Relaxed structures from a DFT study of Cl substituting for Co at the coincidence interface of CoAl(110) with Si-terminated 3C-SiC(111)

They can include metastable forms and reference structures, such as a clean host or a free molecule. Learned potentials proposed many of the starting structures, and made any amorphous part.

A periodic cell (Al64ClCo63), relaxed in r2SCAN:
128
Lattice="11.2928 0 0 0 11.2928 0 0 0 11.2928" pbc="T T T"
Co 2.877 0 0.001
Co 5.673 0 0.001
Co 8.47 0.001 0.001
Co 2.824 2.82 0.001
Co 5.654 2.825 0.001
Co 8.476 2.829 0.001
Co 0.006 2.902 0.001
Co 0.006 5.647 0.001
Co 2.833 5.647 0.001
Co 5.647 5.647 0.001
Co 8.463 5.646 0.001
Co 0.004 8.391 0.001
Co 2.824 8.474 0.001
Co 5.654 8.469 0.001
Co 8.476 8.463 0.001
Al 1.438 1.425 1.425
Al 4.248 1.41 1.411
Al 7.066 1.415 1.416
Al 1.418 4.243 1.413
Al 4.238 4.233 1.411
Al 7.058 4.238 1.413
Al 9.885 4.252 1.415
Al 9.885 7.041 1.415
Al 1.418 7.051 1.413
Al 4.238 7.061 1.411
Al 7.058 7.055 1.413
Al 1.438 9.868 1.426
Al 4.248 9.883 1.411
Al 7.066 9.878 1.416
Al 9.837 1.51 1.51
Al 9.835 9.783 1.512
Co 2.823 0.001 2.82
Co 5.654 0 2.825
Co 8.477 0.001 2.829
Co 0.014 2.827 2.828
Co 2.837 2.831 2.832
Co 5.65 2.825 2.826
Co 0.008 5.647 2.831
Co 2.831 5.647 2.825
Co 5.646 5.647 2.822
Co 8.468 5.647 2.831
Co 0.013 8.467 2.828
Co 2.837 8.463 2.832
Co 5.65 8.468 2.826
Co 0.005 0 2.9
Co 8.45 2.853 2.854
Co 8.449 8.44 2.855
Al 1.418 1.412 4.242
Al 4.237 1.411 4.233
Al 7.058 1.413 4.239
Al 1.42 4.236 4.237
Al 4.239 4.236 4.236
Al 7.05 4.244 4.244
Al 9.888 4.239 4.239
Al 7.05 7.05 4.244
Al 1.42 7.057 4.237
Al 4.239 7.058 4.236
Al 9.888 7.055 4.239
Al 1.418 9.881 4.243
Al 4.237 9.883 4.233
Al 7.058 9.881 4.239
Al 9.884 1.415 4.253
Al 9.884 9.879 4.253
Co 0.006 0 5.647
Co 2.832 0 5.648
Co 5.647 0 5.647
Co 8.464 0.001 5.647
Co 0.008 2.831 5.647
Co 2.831 2.825 5.647
Co 5.645 2.821 5.647
Co 8.467 2.831 5.647
Co 0.008 5.647 5.647
Co 2.828 5.647 5.647
Co 5.641 5.647 5.647
Co 8.473 5.647 5.647
Co 0.007 8.463 5.647
Co 2.831 8.469 5.647
Co 5.645 8.472 5.647
Co 8.467 8.463 5.647
Al 9.884 1.415 7.041
Al 7.049 4.244 7.05
Al 7.049 7.049 7.05
Al 9.884 9.879 7.041
Al 1.418 1.413 7.052
Al 4.237 1.411 7.062
Al 7.058 1.413 7.056
Al 1.42 4.236 7.058
Al 4.239 4.236 7.058
Al 9.888 4.239 7.055
Al 1.42 7.057 7.058
Al 4.239 7.058 7.058
Al 9.888 7.054 7.055
Al 1.418 9.881 7.052
Al 4.237 9.883 7.062
Al 7.058 9.881 7.056
Co 0.003 0.001 8.395
Co 8.448 2.855 8.439
Co 8.448 8.438 8.439
Co 2.822 0.001 8.475
Co 5.653 0.001 8.469
Co 8.476 0.001 8.465
Co 0.014 2.827 8.467
Co 2.838 2.831 8.463
Co 5.65 2.826 8.469
Co 0.007 5.647 8.463
Co 2.83 5.647 8.47
Co 5.645 5.647 8.473
Co 8.467 5.647 8.463
Co 0.013 8.467 8.467
Co 2.838 8.462 8.463
Co 5.65 8.468 8.468
Al 9.833 1.515 9.784
Al 9.832 9.778 9.781
Al 1.44 1.428 9.869
Al 4.248 1.41 9.884
Al 7.066 1.416 9.879
Al 1.418 4.242 9.882
Al 4.238 4.233 9.883
Al 7.058 4.238 9.882
Al 9.884 4.253 9.88
Al 9.884 7.04 9.88
Al 1.418 7.051 9.882
Al 4.237 7.061 9.883
Al 7.058 7.055 9.881
Al 1.441 9.866 9.868
Al 4.248 9.883 9.884
Al 7.066 9.878 9.878
Cl 10.89 11.288 11.279

A periodic cell (Al56C44ClCo55Si44), relaxed in r2SCAN with the first 38 atoms held:
200
Lattice="0 7.9847 0 -11.2921 0 0 0.1708 -0.1294 24.3483" pbc="T T T"
Si 0.105 0.045 20.865
Si -2.944 0.818 20.909
Si -6.07 1.523 20.889
Si -9.134 2.209 20.886
Si -0.865 2.932 20.891
Si -3.974 3.649 20.881
Si -7.078 4.422 20.903
Si -10.122 5.13 20.873
Si -1.914 5.816 20.918
Si -8.123 7.303 20.899
Si -5.025 6.6 21.01
C -8.781 3.946 21.422
C -7.77 1.037 21.523
C -10.834 1.752 21.477
C -2.584 2.525 21.512
C -5.688 3.203 21.549
C -0.515 4.695 21.541
C -9.86 6.859 21.543
C -1.639 7.537 21.529
C -4.68 0.401 21.557
C -6.773 6.158 21.57
C -3.655 5.357 21.682
Al -9.372 -0.124 23.339
Co -5.13 1.89 23.32
Co -10.761 5.861 23.276
Co -2.365 6.054 23.301
Al -6.524 7.85 23.35
Al -3.747 -0.022 23.426
Al -0.927 0.012 23.413
Co -7.895 1.794 23.425
Al -9.284 3.845 23.379
Al -6.412 3.842 23.447
Al -0.85 3.897 23.417
Al -3.637 3.96 23.441
Co -7.697 5.817 23.408
Co -10.766 1.88 23.47
Co -2.351 2.011 23.466
Co -5.023 5.9 23.478
Al -9.489 5.994 0.948
Co -10.911 0.004 1.023
Co -5.285 0.039 1.035
Co -2.454 0.059 1.041
Al -9.497 2 1.011
Al -6.671 1.998 1.017
Al -3.871 2.035 1.035
Al -1.041 2.04 1.033
Co -10.907 4.028 1.021
Co -8.074 3.98 1.02
Al -6.656 5.998 1.043
Al -3.842 6.04 1.042
Al -1.036 6.039 0.967
Co -8.096 7.976 1.03
Co -5.239 3.994 1.058
Co -2.434 4.065 1.062
Al -9.5 0.005 2.997
Al -6.683 0.011 3.011
Al -3.854 0.024 3.018
Al -1.023 0.017 3.005
Co -10.91 2.014 3.014
Co -8.092 2.005 3.015
Co -5.264 2.008 3.024
Co -2.435 2.018 3.027
Al -9.497 4.006 3
Al -6.675 3.998 3.014
Al -3.843 4.013 3.027
Al -1.021 4.02 3.013
Co -10.904 6.003 2.991
Co -8.091 5.991 3.005
Co -5.261 6.003 3.021
Co -2.431 6.02 3.012
Co -10.908 0.009 4.994
Co -8.092 0.006 4.992
Co -5.261 0.009 4.995
Co -2.431 0.008 5
Al -9.504 2.005 4.999
Al -6.673 2.004 5.003
Al -3.844 2.005 5.012
Al -1.029 2.005 5.013
Co -10.908 4 5.001
Co -8.091 4 4.999
Co -5.259 3.995 4.999
Co -2.432 4.001 5.005
Al -9.502 5.994 4.991
Al -6.678 5.993 4.993
Al -3.842 5.996 4.996
Al -1.018 5.998 4.995
Al -9.505 0.004 6.98
Al -6.671 -0.001 6.965
Al -3.836 -0.001 6.975
Al -1.022 0.004 6.989
Co -10.914 1.997 7.001
Co -8.097 2.005 6.972
Co -5.25 1.998 6.997
Co -2.439 1.992 7.019
Al -9.502 3.997 6.993
Al -6.672 3.997 6.979
Al -3.843 3.987 6.995
Al -1.027 3.986 7
Co -10.905 5.99 6.988
Co -8.096 5.991 6.984
Co -5.252 5.982 6.951
Co -2.424 5.982 6.978
Co -8.086 0.018 8.929
Co -5.236 -0.031 8.896
Co -2.424 -0.009 8.95
Al -6.678 2.001 8.934
Al -6.669 5.979 8.94
Co -10.908 -0.005 8.972
Al -9.535 1.998 8.993
Co -10.911 3.992 8.975
Co -8.089 3.996 8.977
Co -5.259 4.014 8.955
Co -2.435 3.954 8.979
Al -9.49 5.995 9.02
Al -3.824 5.972 8.973
Al -0.999 5.98 8.996
Al -3.873 1.981 9.099
Al -1.036 1.982 9.065
Al -6.673 7.796 10.788
Al -9.493 0.009 10.944
Al -6.7 4.141 10.894
Co -2.343 5.949 10.93
Al -3.768 7.901 10.927
Al -1.026 -0.059 10.981
Co -8.285 2.016 10.988
Al -9.511 4.002 10.963
Al -3.827 4.017 10.966
Al -1.023 4.024 10.979
Co -5.195 6.016 10.973
Co -10.959 2 11.089
Co -10.832 5.991 11.064
Co -8.11 6.059 11.087
Co -2.376 1.929 11.203
Cl -6.156 1.797 11.646
Si -9.064 2.097 13.219
Si -1.964 5.751 13.201
Si -2.889 0.709 13.324
Si -0.879 2.762 13.306
Si -10.182 5.069 13.282
Si -4.993 6.405 13.257
Si -8.046 7.085 13.324
Si -3.925 3.533 13.42
Si -7.065 4.332 13.399
Si -11.122 7.857 13.371
Si -6.009 1.369 13.742
C -10.777 1.615 13.944
C -8.794 3.828 13.943
C -0.585 4.533 13.916
C -4.623 0.168 13.974
C -7.739 0.864 14.007
C -3.627 5.275 14.006
C -9.768 6.723 14.028
C -1.575 7.448 13.961
C -2.575 2.37 14.066
C -5.671 3.122 14.079
C -6.675 6.003 14.057
Si -8.779 3.838 15.842
Si -0.567 4.551 15.823
Si -4.627 0.187 15.907
Si -7.754 0.913 15.907
Si -10.805 1.655 15.853
Si -2.585 2.381 15.917
Si -5.673 3.143 15.949
Si -3.618 5.288 15.878
Si -6.693 6.016 15.912
Si -9.785 6.728 15.895
Si -1.571 7.463 15.859
C -9.463 0.466 16.509
C -1.225 1.194 16.5
C -4.312 1.922 16.522
C -7.408 2.654 16.492
C -10.487 3.38 16.466
C -2.263 4.106 16.509
C -8.419 5.546 16.506
C -0.224 6.266 16.478
C -3.279 7.002 16.523
C -6.359 7.733 16.535
C -5.328 4.852 16.554
Si -9.466 0.492 18.385
Si -1.235 1.219 18.382
Si -4.318 1.936 18.404
Si -7.41 2.67 18.383
Si -10.478 3.396 18.36
Si -2.257 4.117 18.384
Si -5.335 4.86 18.425
Si -8.427 5.565 18.386
Si -0.226 6.283 18.369
Si -3.289 7.02 18.42
Si -6.369 7.749 18.424
C 0.104 0.019 18.989
C -2.951 0.761 19.018
C -6.042 1.49 19.011
C -9.12 2.207 18.985
C -0.894 2.947 18.996
C -3.976 3.667 19.016
C -7.049 4.388 19.018
C -10.148 5.119 18.986
C -1.941 5.824 19.029
C -8.104 7.29 19.015
C -5.002 6.57 19.092

A periodic cell (Al56C44ClCo55Si44), relaxed in r2SCAN with the first 38 atoms held:
200
Lattice="0 7.9847 0 -11.2921 0 0 0.1708 -0.1294 24.3483" pbc="T T T"
Si 0.105 0.045 20.865
Si -2.944 0.818 20.909
Si -6.07 1.523 20.889
Si -9.134 2.209 20.886
Si -0.865 2.932 20.891
Si -3.974 3.649 20.881
Si -7.078 4.422 20.903
Si -10.122 5.13 20.873
Si -1.914 5.816 20.918
Si -8.123 7.303 20.899
Si -5.025 6.6 21.01
C -8.781 3.946 21.422
C -7.77 1.037 21.523
C -10.834 1.752 21.477
C -2.584 2.525 21.512
C -5.688 3.203 21.549
C -0.515 4.695 21.541
C -9.86 6.859 21.543
C -1.639 7.537 21.529
C -4.68 0.401 21.557
C -6.773 6.158 21.57
C -3.655 5.357 21.682
Al -9.372 -0.124 23.339
Co -5.13 1.89 23.32
Co -10.761 5.861 23.276
Co -2.365 6.054 23.301
Al -6.524 7.85 23.35
Al -3.747 -0.022 23.426
Al -0.927 0.012 23.413
Co -7.895 1.794 23.425
Al -9.284 3.845 23.379
Al -6.412 3.842 23.447
Al -0.85 3.897 23.417
Al -3.637 3.96 23.441
Co -7.697 5.817 23.408
Co -10.766 1.88 23.47
Co -2.351 2.011 23.466
Co -5.023 5.9 23.478
Al -9.494 6.023 0.947
Co -10.918 0.035 1.023
Co -8.104 0.024 1.029
Co -5.292 0.071 1.034
Co -2.462 0.089 1.041
Al -9.504 2.031 1.012
Al -6.678 2.029 1.018
Al -3.879 2.067 1.032
Al -1.048 2.07 1.031
Co -8.08 4.01 1.019
Co -10.914 4.058 1.019
Al -6.663 6.031 1.042
Al -3.849 6.072 1.042
Al -1.042 6.068 0.966
Co -5.246 4.028 1.059
Co -2.442 4.098 1.059
Al -9.512 0.064 2.996
Al -6.696 0.07 3.011
Al -3.869 0.082 3.018
Al -1.038 0.075 3.003
Co -10.922 2.072 3.012
Co -8.103 2.063 3.015
Co -5.277 2.068 3.025
Co -2.453 2.077 3.024
Al -9.508 4.064 2.997
Al -6.688 4.057 3.013
Al -3.858 4.073 3.027
Al -1.035 4.079 3.009
Co -8.103 6.049 3.002
Co -10.917 6.06 2.988
Co -5.275 6.064 3.023
Co -2.448 6.078 3.011
Co -10.928 0.093 4.989
Co -8.105 0.094 4.989
Co -5.282 0.091 5
Co -2.458 0.094 4.999
Al -9.514 2.09 4.999
Al -6.691 2.089 5.007
Al -3.874 2.09 5.014
Al -1.051 2.09 4.999
Co -10.927 4.086 4.993
Co -8.104 4.081 4.994
Co -5.281 4.085 5.003
Co -2.457 4.086 5.002
Al -9.518 6.079 4.985
Al -6.695 6.078 4.993
Al -3.865 6.082 5.001
Al -1.043 6.083 4.989
Al -9.521 0.112 6.967
Al -6.691 0.113 6.977
Al -3.873 0.113 6.986
Al -1.058 0.111 6.979
Co -10.944 2.109 6.972
Co -8.101 2.114 6.991
Co -5.292 2.109 7.011
Co -2.468 2.102 7.001
Al -9.52 4.112 6.975
Al -6.697 4.103 6.991
Al -3.878 4.094 6.994
Al -1.054 4.101 6.983
Co -10.941 6.104 6.979
Co -8.103 6.102 6.955
Co -5.281 6.094 6.98
Co -2.46 6.094 6.978
Co -8.101 0.125 8.91
Co -5.278 0.138 8.938
Al -9.537 2.14 8.928
Al -9.522 6.136 8.946
Co -2.465 0.11 8.959
Co -10.952 0.153 8.954
Al -1.098 2.121 9.011
Co -10.944 4.125 8.959
Co -5.293 4.103 8.973
Co -2.467 4.104 8.953
Co -8.116 4.173 8.95
Al -6.694 6.128 8.992
Al -3.866 6.11 8.98
Al -1.038 6.118 9
Al -6.736 2.132 9.09
Al -3.871 2.111 9.052
Al -9.547 0.03 10.801
Al -9.556 4.305 10.846
Al -6.617 0.127 10.933
Al -3.881 4.177 10.941
Co -5.233 6.142 10.937
Al -3.878 0.071 10.971
Al -1.096 0.107 10.983
Co -11.189 2.182 11.022
Al -6.679 4.161 10.954
Al -1.091 4.173 10.962
Co -2.4 6.088 10.951
Co -8.09 6.233 11.044
Co -5.245 2.117 11.08
Co -10.923 6.181 11.105
Co -2.514 2.067 11.177
Cl -9.037 2.098 11.655
Si -1.956 5.702 13.209
Si -4.992 6.361 13.221
Si -5.941 1.355 13.286
Si -0.831 2.714 13.265
Si -10.164 5.006 13.321
Si -8.033 7.042 13.309
Si -2.884 0.62 13.354
Si -3.956 3.423 13.387
Si -7.016 4.231 13.413
Si -11.102 7.756 13.364
Si -9.054 2.016 13.77
C -4.618 0.113 13.944
C -0.57 4.476 13.922
C -7.669 0.813 13.996
C -10.791 1.524 14.033
C -2.551 2.308 14.015
C -8.763 3.788 14.032
C -3.627 5.189 13.951
C -6.672 5.94 14.039
C -9.738 6.655 14.049
C -1.554 7.39 13.976
C -5.666 3.035 14.058
Si -0.559 4.511 15.829
Si -3.62 5.232 15.848
Si -4.625 0.15 15.852
Si -7.68 0.854 15.911
Si -10.821 1.594 15.923
Si -2.58 2.34 15.893
Si -5.661 3.064 15.917
Si -8.754 3.818 15.921
Si -6.675 5.965 15.899
Si -9.766 6.686 15.91
Si -1.567 7.414 15.87
C -9.428 0.425 16.514
C -1.238 1.149 16.518
C -4.298 1.872 16.507
C -7.388 2.604 16.507
C -10.48 3.339 16.488
C -2.258 4.064 16.494
C -5.322 4.789 16.53
C -8.398 5.521 16.536
C -0.21 6.227 16.485
C -3.281 6.953 16.499
C -6.33 7.678 16.535
Si -9.449 0.467 18.391
Si -1.241 1.194 18.394
Si -4.309 1.907 18.391
Si -7.396 2.64 18.392
Si -10.476 3.374 18.377
Si -2.256 4.092 18.376
Si -5.328 4.827 18.409
Si -8.414 5.546 18.405
Si -0.221 6.26 18.374
Si -3.289 6.99 18.404
Si -6.353 7.718 18.424
C 0.111 0.001 18.988
C -2.952 0.732 19.018
C -6.031 1.463 19.011
C -9.112 2.186 18.989
C -0.895 2.927 18.998
C -3.971 3.641 19.01
C -7.04 4.364 19.02
C -10.141 5.101 18.991
C -1.937 5.802 19.025
C -8.091 7.271 19.023
C -4.996 6.54 19.087

A periodic cell (Al56C44ClCo55Si44), relaxed in r2SCAN with the first 38 atoms held:
200
Lattice="0 7.9847 0 -11.2921 0 0 0.1708 -0.1294 24.3483" pbc="T T T"
Si 0.105 0.045 20.865
Si -2.944 0.818 20.909
Si -6.07 1.523 20.889
Si -9.134 2.209 20.886
Si -0.865 2.932 20.891
Si -3.974 3.649 20.881
Si -7.078 4.422 20.903
Si -10.122 5.13 20.873
Si -1.914 5.816 20.918
Si -8.123 7.303 20.899
Si -5.025 6.6 21.01
C -8.781 3.946 21.422
C -7.77 1.037 21.523
C -10.834 1.752 21.477
C -2.584 2.525 21.512
C -5.688 3.203 21.549
C -0.515 4.695 21.541
C -9.86 6.859 21.543
C -1.639 7.537 21.529
C -4.68 0.401 21.557
C -6.773 6.158 21.57
C -3.655 5.357 21.682
Al -9.372 -0.124 23.339
Co -5.13 1.89 23.32
Co -10.761 5.861 23.276
Co -2.365 6.054 23.301
Al -6.524 7.85 23.35
Al -3.747 -0.022 23.426
Al -0.927 0.012 23.413
Co -7.895 1.794 23.425
Al -9.284 3.845 23.379
Al -6.412 3.842 23.447
Al -0.85 3.897 23.417
Al -3.637 3.96 23.441
Co -7.697 5.817 23.408
Co -10.766 1.88 23.47
Co -2.351 2.011 23.466
Co -5.023 5.9 23.478
Al -9.505 6.003 0.949
Co -10.928 0.014 1.024
Co -8.114 0.002 1.03
Co -5.302 0.049 1.034
Co -2.471 0.069 1.041
Al -9.513 2.01 1.012
Al -6.688 2.009 1.018
Al -3.888 2.046 1.032
Al -1.056 2.05 1.032
Co -10.923 4.038 1.022
Co -8.091 3.99 1.021
Al -6.673 6.009 1.045
Al -1.052 6.048 0.968
Al -3.859 6.051 1.044
Co -5.256 4.006 1.06
Co -2.451 4.076 1.062
Al -9.533 0.023 2.999
Al -6.718 0.029 3.012
Al -3.888 0.042 3.019
Al -1.055 0.036 3.005
Co -10.941 2.033 3.014
Co -8.126 2.024 3.016
Co -5.298 2.028 3.022
Co -2.468 2.038 3.025
Al -9.529 4.026 3.002
Al -6.71 4.019 3.015
Al -3.877 4.034 3.029
Al -1.052 4.04 3.013
Co -10.935 6.021 2.994
Co -8.125 6.01 3.008
Co -5.297 6.024 3.025
Co -2.465 6.039 3.015
Co -10.955 0.035 4.997
Co -8.143 0.034 4.995
Co -5.315 0.031 4.996
Co -2.48 0.036 5
Al -9.551 2.032 5.003
Al -6.728 2.032 4.998
Al -3.897 2.033 5.005
Al -1.072 2.032 5.006
Co -10.954 4.028 5.003
Co -8.14 4.026 5.003
Co -5.314 4.032 4.998
Co -2.479 4.028 5.003
Al -9.545 6.022 5.003
Al -6.732 6.021 5.004
Al -3.897 6.024 5.005
Al -1.065 6.025 4.996
Al -9.569 0.035 6.987
Al -6.746 0.038 6.973
Al -3.911 0.037 6.97
Al -1.085 0.034 6.989
Co -10.978 2.034 7.002
Co -8.161 2.039 6.984
Co -5.333 2.036 6.957
Co -2.489 2.026 7.004
Al -9.563 4.037 6.997
Al -6.742 4.03 6.993
Al -3.914 4.019 6.982
Al -1.087 4.026 6.997
Co -10.971 6.026 6.996
Co -8.149 6.028 7.005
Co -5.334 6.02 6.991
Co -2.487 6.017 6.972
Co -8.171 0.042 8.933
Co -5.343 0.065 8.893
Al -3.927 6.008 8.929
Co -10.998 0.04 8.978
Co -2.512 0.004 8.955
Al -9.61 2.042 8.993
Al -6.777 2.035 8.985
Al -3.922 2.022 8.967
Co -10.991 4.041 8.977
Co -5.339 3.976 8.954
Co -2.514 4.016 8.973
Co -8.171 4.066 8.971
Al -9.574 6.043 9.04
Al -1.084 6.02 9.018
Al -1.116 2.023 9.059
Al -6.711 6.033 9.075
Al -3.912 0.173 10.826
Al -9.583 0.058 10.943
Al -6.837 0.087 10.905
Co -8.332 2.047 10.944
Al -3.903 3.867 10.885
Al -6.81 3.991 10.925
Al -1.122 -0.019 10.986
Co -5.427 1.963 11.016
Al -9.588 4.04 10.956
Al -1.099 4.061 10.968
Co -2.453 5.972 11.007
Co -11.082 2.055 11.086
Co -10.949 6.052 11.104
Co -8.184 6.108 11.086
Co -2.466 1.943 11.216
Cl -4.646 6.124 11.631
Si -8.99 2.08 13.184
Si -2.83 0.68 13.343
Si -5.946 1.39 13.259
Si -0.812 2.762 13.293
Si -10.118 5.065 13.287
Si -1.873 5.733 13.254
Si -7.99 7.093 13.294
Si -3.917 3.506 13.42
Si -7.008 4.295 13.378
Si -11.066 7.83 13.361
Si -4.901 6.416 13.749
C -7.652 0.867 13.927
C -10.722 1.6 13.923
C -8.742 3.816 13.935
C -0.524 4.518 13.938
C -4.566 0.194 13.995
C -2.531 2.364 14.035
C -5.642 3.082 14.027
C -9.706 6.711 14.034
C -1.515 7.437 13.981
C -3.54 5.226 14.092
C -6.634 5.978 14.081
Si -7.687 0.911 15.832
Si -10.76 1.641 15.836
Si -8.738 3.82 15.832
Si -0.518 4.538 15.84
Si -4.601 0.213 15.915
Si -2.547 2.371 15.907
Si -5.651 3.102 15.9
Si -9.742 6.724 15.893
Si -1.533 7.453 15.876
Si -3.558 5.25 15.957
Si -6.673 5.996 15.95
C -9.408 0.463 16.483
C -1.188 1.188 16.492
C -4.275 1.928 16.521
C -7.374 2.639 16.477
C -10.447 3.364 16.465
C -2.209 4.081 16.535
C -8.393 5.529 16.515
C -0.184 6.258 16.484
C -3.25 6.996 16.534
C -6.325 7.726 16.528
C -5.299 4.817 16.551
Si -9.436 0.489 18.367
Si -1.212 1.214 18.379
Si -4.298 1.935 18.403
Si -7.388 2.659 18.369
Si -10.452 3.385 18.36
Si -2.227 4.103 18.403
Si -5.319 4.844 18.426
Si -8.409 5.556 18.392
Si -0.203 6.278 18.373
Si -3.271 7.017 18.427
Si -6.352 7.746 18.419
C 0.128 0.017 18.983
C -2.932 0.759 19.017
C -6.022 1.486 19.008
C -9.098 2.2 18.983
C -0.869 2.938 19.002
C -3.955 3.662 19.02
C -7.034 4.378 19.018
C -10.131 5.112 18.987
C -1.921 5.818 19.032
C -8.086 7.284 19.013
C -4.988 6.562 19.089

A periodic cell (Al56C44ClCo55Si44), relaxed in r2SCAN with the first 38 atoms held:
200
Lattice="0 7.9847 0 -11.2921 0 0 0.1708 -0.1294 24.3483" pbc="T T T"
Si 0.105 0.045 20.865
Si -2.944 0.818 20.909
Si -6.07 1.523 20.889
Si -9.134 2.209 20.886
Si -0.865 2.932 20.891
Si -3.974 3.649 20.881
Si -7.078 4.422 20.903
Si -10.122 5.13 20.873
Si -1.914 5.816 20.918
Si -8.123 7.303 20.899
Si -5.025 6.6 21.01
C -8.781 3.946 21.422
C -7.77 1.037 21.523
C -10.834 1.752 21.477
C -2.584 2.525 21.512
C -5.688 3.203 21.549
C -0.515 4.695 21.541
C -9.86 6.859 21.543
C -1.639 7.537 21.529
C -4.68 0.401 21.557
C -6.773 6.158 21.57
C -3.655 5.357 21.682
Al -9.372 -0.124 23.339
Co -5.13 1.89 23.32
Co -10.761 5.861 23.276
Co -2.365 6.054 23.301
Al -6.524 7.85 23.35
Al -3.747 -0.022 23.426
Al -0.927 0.012 23.413
Co -7.895 1.794 23.425
Al -9.284 3.845 23.379
Al -6.412 3.842 23.447
Al -0.85 3.897 23.417
Al -3.637 3.96 23.441
Co -7.697 5.817 23.408
Co -10.766 1.88 23.47
Co -2.351 2.011 23.466
Co -5.023 5.9 23.478
Al -9.503 5.984 0.948
Co -5.301 0.027 1.034
Co -2.47 0.048 1.039
Al -9.51 1.988 1.01
Al -6.687 1.987 1.016
Al -3.887 2.024 1.032
Al -1.055 2.029 1.031
Co -10.921 4.018 1.02
Co -8.089 3.969 1.019
Al -6.67 5.986 1.044
Al -3.858 6.028 1.044
Al -1.052 6.028 0.966
Co -10.926 7.977 1.021
Co -8.111 7.964 1.029
Co -5.255 3.983 1.058
Co -2.45 4.053 1.061
Al -6.714 -0.012 3.012
Al -3.887 0.001 3.017
Al -1.054 -0.005 3.003
Co -10.937 1.992 3.01
Co -8.121 1.983 3.014
Co -5.297 1.987 3.023
Co -2.468 1.997 3.021
Al -9.524 3.985 2.997
Al -6.706 3.978 3.014
Al -3.876 3.993 3.025
Al -1.051 4 3.008
Co -10.933 5.982 2.99
Co -8.119 5.969 3.007
Co -5.294 5.982 3.026
Co -2.465 5.999 3.012
Al -9.528 7.968 2.995
Co -10.948 -0.023 4.989
Co -8.133 -0.027 4.995
Co -5.312 -0.026 5.002
Co -2.484 -0.027 4.994
Al -9.541 1.971 4.996
Al -6.723 1.971 5.003
Al -3.897 1.972 5.001
Al -1.071 1.972 4.996
Co -10.949 3.968 4.992
Co -8.132 3.968 4.999
Co -5.31 3.967 5.002
Co -2.482 3.973 4.994
Al -9.54 5.964 4.989
Al -6.72 5.962 5.007
Al -3.896 5.965 5.004
Al -1.068 5.967 4.993
Co -10.958 1.95 6.988
Co -2.502 1.947 6.964
Co -8.15 1.96 6.987
Co -5.328 1.955 6.989
Al -3.912 3.945 6.984
Al -1.086 3.942 6.972
Al -9.556 3.957 6.981
Al -6.736 3.957 6.989
Co -5.316 5.941 7.002
Co -2.504 5.941 6.984
Co -10.956 5.95 6.97
Co -8.146 5.952 6.992
Al -9.554 7.943 6.982
Al -6.737 7.941 6.983
Al -3.91 7.941 6.98
Al -1.086 7.943 6.971
Co -10.981 3.947 8.95
Co -2.514 3.87 8.932
Al -1.095 5.922 8.926
Co -5.339 7.91 8.932
Co -2.509 7.936 8.929
Co -8.162 -0.042 8.952
Al -9.595 1.946 9.007
Al -6.765 1.939 8.989
Al -3.927 1.916 9.01
Al -1.099 1.913 8.965
Co -5.341 3.937 8.965
Co -8.17 3.961 8.956
Al -9.552 5.942 9.027
Al -6.757 5.941 9.023
Co -10.977 7.907 8.973
Al -3.877 5.921 9.067
Al -1.089 3.75 10.81
Al -1.071 0.033 10.858
Al -6.781 3.905 10.919
Al -3.986 3.919 10.904
Al -4.019 7.891 10.932
Al -9.538 -0.051 10.956
Al -6.764 -0.047 10.953
Co -5.44 1.886 10.968
Co -8.278 1.957 10.968
Al -9.558 3.933 10.95
Co -5.365 5.936 11.016
Co -2.582 1.813 11.142
Co -10.862 5.922 11.097
Co -8.14 5.99 11.121
Co -11.012 1.925 11.156
Cl -1.733 5.821 11.647
Si -5.938 1.433 13.225
Si -8.991 2.113 13.202
Si -2.884 0.709 13.334
Si -0.804 2.806 13.332
Si -10.099 5.107 13.289
Si -4.956 6.448 13.264
Si -7.998 7.116 13.328
Si -11.058 -0.061 13.376
Si -3.903 3.559 13.381
Si -7.012 4.385 13.365
Si -1.856 5.739 13.764
C -4.597 0.205 13.946
C -7.65 0.904 13.916
C -8.741 3.854 13.934
C -10.72 1.661 13.976
C -2.527 2.393 14.022
C -5.643 3.143 13.973
C -0.484 4.538 14.031
C -9.723 6.763 14.038
C -1.508 7.502 14.029
C -3.587 5.288 14.052
C -6.631 6.037 14.07
Si -7.681 0.936 15.829
Si -8.728 3.852 15.836
Si -4.62 0.221 15.851
Si -10.752 1.674 15.872
Si -2.559 2.401 15.899
Si -5.65 3.134 15.866
Si -0.489 4.548 15.922
Si -3.611 5.301 15.936
Si -6.66 6.037 15.914
Si -9.741 6.755 15.903
Si -1.532 7.511 15.932
C -9.403 0.49 16.492
C -1.187 1.236 16.517
C -4.285 1.943 16.49
C -7.367 2.665 16.464
C -10.426 3.386 16.505
C -2.228 4.118 16.523
C -5.314 4.843 16.543
C -8.386 5.56 16.506
C -0.182 6.29 16.509
C -3.26 7.031 16.526
C -6.326 7.753 16.521
Si -9.431 0.503 18.374
Si -1.215 1.239 18.396
Si -4.304 1.949 18.383
Si -7.382 2.674 18.364
Si -10.442 3.4 18.386
Si -2.24 4.124 18.399
Si -5.324 4.859 18.419
Si -8.405 5.573 18.386
Si -0.202 6.298 18.392
Si -3.28 7.037 18.422
Si -6.35 7.762 18.409
C 0.128 0.037 18.988
C -2.936 0.776 19.014
C -6.022 1.498 19.004
C -9.09 2.212 18.988
C -0.871 2.962 19.005
C -3.962 3.673 19.014
C -7.034 4.391 19.015
C -10.126 5.129 18.994
C -1.927 5.836 19.03
C -8.083 7.297 19.013
C -4.991 6.575 19.085
